Relaxed crystal structures

TaBN (Cmcm), relaxed in r2SCAN:
{"group": "Cmcm", "cell": {"a": 3.156, "b": 10.898, "c": 3.193}, "sites": [["Ta", "4c", 0, 0.1219, 0.25], ["B", "4c", 0, 0.4676, 0.25], ["N", "4c", 0, 0.3274, 0.25]]}

TiBN (Cmcm), relaxed in r2SCAN:
{"group": "Cmcm", "cell": {"a": 3.041, "b": 11.028, "c": 3.032}, "sites": [["Ti", "4c", 0, 0.1338, 0.25], ["B", "4c", 0, 0.4644, 0.25], ["N", "4c", 0, 0.3313, 0.25]]}

BeBN (Cmcm), relaxed in r2SCAN:
{"group": "Cmcm", "cell": {"a": 3.04, "b": 11.134, "c": 2.932}, "sites": [["Be", "4c", 0, 0.7523, 0.25], ["B", "4c", 0, 0.4557, 0.25], ["N", "4c", 0, 0.3264, 0.25]]}
